Relaxed structures: Sc2FeAl4Si2

In Sc2FeAl4Si2, every Si atom was replaced by Ga or Sn. Each began in the structure of Sc2FeAl4Si2, and the atoms and the lattice relaxed within its symmetry.

Sc2FeAl4Si2 (I4/mmm), relaxed in PBEsol (our DFT code):
{"group": "I4/mmm", "cell": {"a": 3.951, "c": 18.785}, "sites": [["Al", "8g", 0, 0.5, 0.07], ["Fe", "2a", 0, 0, 0], ["Sc", "4e", 0, 0, 0.1861], ["Si", "4e", 0, 0, 0.3313]]}

Sc2FeAl4Si2 (I4/mmm), relaxed in vdW-DF-cx (VASP):
{"group": "I4/mmm", "cell": {"a": 3.962, "c": 18.849}, "sites": [["Al", "8g", 0, 0.5, 0.07], ["Fe", "2a", 0, 0, 0], ["Sc", "4e", 0, 0, 0.1863], ["Si", "4e", 0, 0, 0.3311]]}

Sc2FeAl4Si2 (I4/mmm), relaxed in revTPSS (VASP):
{"group": "I4/mmm", "cell": {"a": 3.955, "c": 18.83}, "sites": [["Al", "8g", 0, 0.5, 0.0697], ["Fe", "2a", 0, 0, 0], ["Sc", "4e", 0, 0, 0.1861], ["Si", "4e", 0, 0, 0.3319]]}

Sc2FeAl4Si2 (I4/mmm), relaxed in MS-PBEl (VASP):
{"group": "I4/mmm", "cell": {"a": 3.989, "c": 18.999}, "sites": [["Al", "8g", 0, 0.5, 0.0691], ["Fe", "2a", 0, 0, 0], ["Sc", "4e", 0, 0, 0.1862], ["Si", "4e", 0, 0, 0.3325]]}

Sc2FeAl4Si2 (I4/mmm), relaxed in HSE06 (our DFT code):
{"group": "I4/mmm", "cell": {"a": 3.965, "c": 18.82}, "sites": [["Al", "8g", 0, 0.5, 0.0685], ["Fe", "2a", 0, 0, 0], ["Sc", "4e", 0, 0, 0.1852], ["Si", "4e", 0, 0, 0.3318]]}

Sc2FeAl4Si2 (I4/mmm), relaxed in HSEsol (our DFT code):
{"group": "I4/mmm", "cell": {"a": 3.938, "c": 18.71}, "sites": [["Al", "8g", 0, 0.5, 0.0686], ["Fe", "2a", 0, 0, 0], ["Sc", "4e", 0, 0, 0.1852], ["Si", "4e", 0, 0, 0.3316]]}

Sc2FeAl4Si2 (I4/mmm), relaxed in LDA (CP2K):
{"group": "I4/mmm", "cell": {"a": 3.911, "c": 18.541}, "sites": [["Al", "8g", 0, 0.5, 0.0701], ["Fe", "2a", 0, 0, 0], ["Sc", "4e", 0, 0, 0.1855], ["Si", "4e", 0, 0, 0.3311]]}

Sc2FeAl4Ga2 (I4/mmm), relaxed in PBEsol (our DFT code):
{"group": "I4/mmm", "cell": {"a": 4.013, "c": 18.916}, "sites": [["Al", "8g", 0, 0.5, 0.0697], ["Fe", "2a", 0, 0, 0], ["Ga", "4e", 0, 0, 0.3314], ["Sc", "4e", 0, 0, 0.1824]]}

Sc2FeAl4Ga2 (I4/mmm), relaxed in vdW-DF-cx (VASP):
{"group": "I4/mmm", "cell": {"a": 4.02, "c": 18.97}, "sites": [["Al", "8g", 0, 0.5, 0.0698], ["Fe", "2a", 0, 0, 0], ["Ga", "4e", 0, 0, 0.3312], ["Sc", "4e", 0, 0, 0.1828]]}

Sc2FeAl4Ga2 (I4/mmm), relaxed in revTPSS (VASP):
{"group": "I4/mmm", "cell": {"a": 4.011, "c": 18.959}, "sites": [["Al", "8g", 0, 0.5, 0.0695], ["Fe", "2a", 0, 0, 0], ["Ga", "4e", 0, 0, 0.3321], ["Sc", "4e", 0, 0, 0.1828]]}

Sc2FeAl4Ga2 (I4/mmm), relaxed in MS-PBEl (VASP):
{"group": "I4/mmm", "cell": {"a": 4.049, "c": 19.123}, "sites": [["Al", "8g", 0, 0.5, 0.0689], ["Fe", "2a", 0, 0, 0], ["Ga", "4e", 0, 0, 0.3318], ["Sc", "4e", 0, 0, 0.1827]]}

Sc2FeAl4Ga2 (I4/mmm), relaxed in HSE06 (our DFT code):
{"group": "I4/mmm", "cell": {"a": 4.028, "c": 19.027}, "sites": [["Al", "8g", 0, 0.5, 0.0684], ["Fe", "2a", 0, 0, 0], ["Ga", "4e", 0, 0, 0.3326], ["Sc", "4e", 0, 0, 0.1812]]}

Sc2FeAl4Ga2 (I4/mmm), relaxed in HSEsol (our DFT code):
{"group": "I4/mmm", "cell": {"a": 3.996, "c": 18.892}, "sites": [["Al", "8g", 0, 0.5, 0.0686], ["Fe", "2a", 0, 0, 0], ["Ga", "4e", 0, 0, 0.3325], ["Sc", "4e", 0, 0, 0.1816]]}

Sc2FeAl4Ga2 (I4/mmm), relaxed in LDA (CP2K):
{"group": "I4/mmm", "cell": {"a": 3.966, "c": 18.669}, "sites": [["Al", "8g", 0, 0.5, 0.0699], ["Fe", "2a", 0, 0, 0], ["Ga", "4e", 0, 0, 0.3313], ["Sc", "4e", 0, 0, 0.1824]]}

Sc2FeAl4Sn2 (I4/mmm), relaxed in vdW-DF-cx (VASP):
{"group": "I4/mmm", "cell": {"a": 4.167, "c": 19.344}, "sites": [["Al", "8g", 0, 0.5, 0.0655], ["Fe", "2a", 0, 0, 0], ["Sc", "4e", 0, 0, 0.1718], ["Sn", "4e", 0, 0, 0.3237]]}

Sc2FeAl4Sn2 (I4/mmm), relaxed in revTPSS (VASP):
{"group": "I4/mmm", "cell": {"a": 4.163, "c": 19.346}, "sites": [["Al", "8g", 0, 0.5, 0.0652], ["Fe", "2a", 0, 0, 0], ["Sc", "4e", 0, 0, 0.1712], ["Sn", "4e", 0, 0, 0.324]]}

Sc2FeAl4Sn2 (I4/mmm), relaxed in MS-PBEl (VASP):
{"group": "I4/mmm", "cell": {"a": 4.192, "c": 19.518}, "sites": [["Al", "8g", 0, 0.5, 0.0649], ["Fe", "2a", 0, 0, 0], ["Sc", "4e", 0, 0, 0.172], ["Sn", "4e", 0, 0, 0.3246]]}

Sc2FeAl4Sn2 (I4/mmm), relaxed in HSE06 (our DFT code):
{"group": "I4/mmm", "cell": {"a": 4.172, "c": 19.37}, "sites": [["Al", "8g", 0, 0.5, 0.0645], ["Fe", "2a", 0, 0, 0], ["Sc", "4e", 0, 0, 0.1712], ["Sn", "4e", 0, 0, 0.325]]}

Sc2FeAl4Sn2 (I4/mmm), relaxed in HSEsol (our DFT code):
{"group": "I4/mmm", "cell": {"a": 4.138, "c": 19.233}, "sites": [["Al", "8g", 0, 0.5, 0.0646], ["Fe", "2a", 0, 0, 0], ["Sc", "4e", 0, 0, 0.1717], ["Sn", "4e", 0, 0, 0.3249]]}

Sc2FeAl4Sn2 (I4/mmm), relaxed in LDA (CP2K):
{"group": "I4/mmm", "cell": {"a": 4.11, "c": 19.035}, "sites": [["Al", "8g", 0, 0.5, 0.0657], ["Fe", "2a", 0, 0, 0], ["Sc", "4e", 0, 0, 0.1717], ["Sn", "4e", 0, 0, 0.3243]]}

Sc2FeAl4Ga2 (I4/mmm), held on the lattice of Sc2FeAl4Si2, relaxed in r2SCAN (our DFT code):
{"group": "I4/mmm", "cell": {"a": 3.986, "c": 18.753}, "sites": [["Al", "8g", 0, 0.5, 0.0696], ["Fe", "2a", 0, 0, 0], ["Ga", "4e", 0, 0, 0.3324], ["Sc", "4e", 0, 0, 0.1828]]}

Sc2FeAl4Ga2 (I4/mmm), held on the lattice of Sc2FeAl4Si2, relaxed in PBEsol (our DFT code):
{"group": "I4/mmm", "cell": {"a": 3.951, "c": 18.785}, "sites": [["Al", "8g", 0, 0.5, 0.0702], ["Fe", "2a", 0, 0, 0], ["Ga", "4e", 0, 0, 0.3311], ["Sc", "4e", 0, 0, 0.1836]]}

Sc2FeAl4Ga2 (I4/mmm), held on the lattice of Sc2FeAl4Si2, relaxed in vdW-DF-cx (VASP):
{"group": "I4/mmm", "cell": {"a": 3.962, "c": 18.849}, "sites": [["Al", "8g", 0, 0.5, 0.0702], ["Fe", "2a", 0, 0, 0], ["Ga", "4e", 0, 0, 0.331], ["Sc", "4e", 0, 0, 0.1839]]}

Sc2FeAl4Ga2 (I4/mmm), held on the lattice of Sc2FeAl4Si2, relaxed in revTPSS (VASP):
{"group": "I4/mmm", "cell": {"a": 3.955, "c": 18.828}, "sites": [["Al", "8g", 0, 0.5, 0.07], ["Fe", "2a", 0, 0, 0], ["Ga", "4e", 0, 0, 0.3318], ["Sc", "4e", 0, 0, 0.1838]]}

Sc2FeAl4Ga2 (I4/mmm), held on the lattice of Sc2FeAl4Si2, relaxed in MS-PBEl (VASP):
{"group": "I4/mmm", "cell": {"a": 3.989, "c": 19.0}, "sites": [["Al", "8g", 0, 0.5, 0.0695], ["Fe", "2a", 0, 0, 0], ["Ga", "4e", 0, 0, 0.3315], ["Sc", "4e", 0, 0, 0.1844]]}

Sc2FeAl4Ga2 (I4/mmm), held on the lattice of Sc2FeAl4Si2, relaxed in HSE06 (our DFT code):
{"group": "I4/mmm", "cell": {"a": 3.964, "c": 18.823}, "sites": [["Al", "8g", 0, 0.5, 0.0689], ["Fe", "2a", 0, 0, 0], ["Ga", "4e", 0, 0, 0.3323], ["Sc", "4e", 0, 0, 0.1824]]}

Sc2FeAl4Ga2 (I4/mmm), held on the lattice of Sc2FeAl4Si2, relaxed in HSEsol (our DFT code):
{"group": "I4/mmm", "cell": {"a": 3.938, "c": 18.71}, "sites": [["Al", "8g", 0, 0.5, 0.0691], ["Fe", "2a", 0, 0, 0], ["Ga", "4e", 0, 0, 0.3322], ["Sc", "4e", 0, 0, 0.1827]]}

Sc2FeAl4Ga2 (I4/mmm), held on the lattice of Sc2FeAl4Si2, relaxed in LDA (CP2K):
{"group": "I4/mmm", "cell": {"a": 3.912, "c": 18.539}, "sites": [["Al", "8g", 0, 0.5, 0.0704], ["Fe", "2a", 0, 0, 0], ["Ga", "4e", 0, 0, 0.3311], ["Sc", "4e", 0, 0, 0.1834]]}
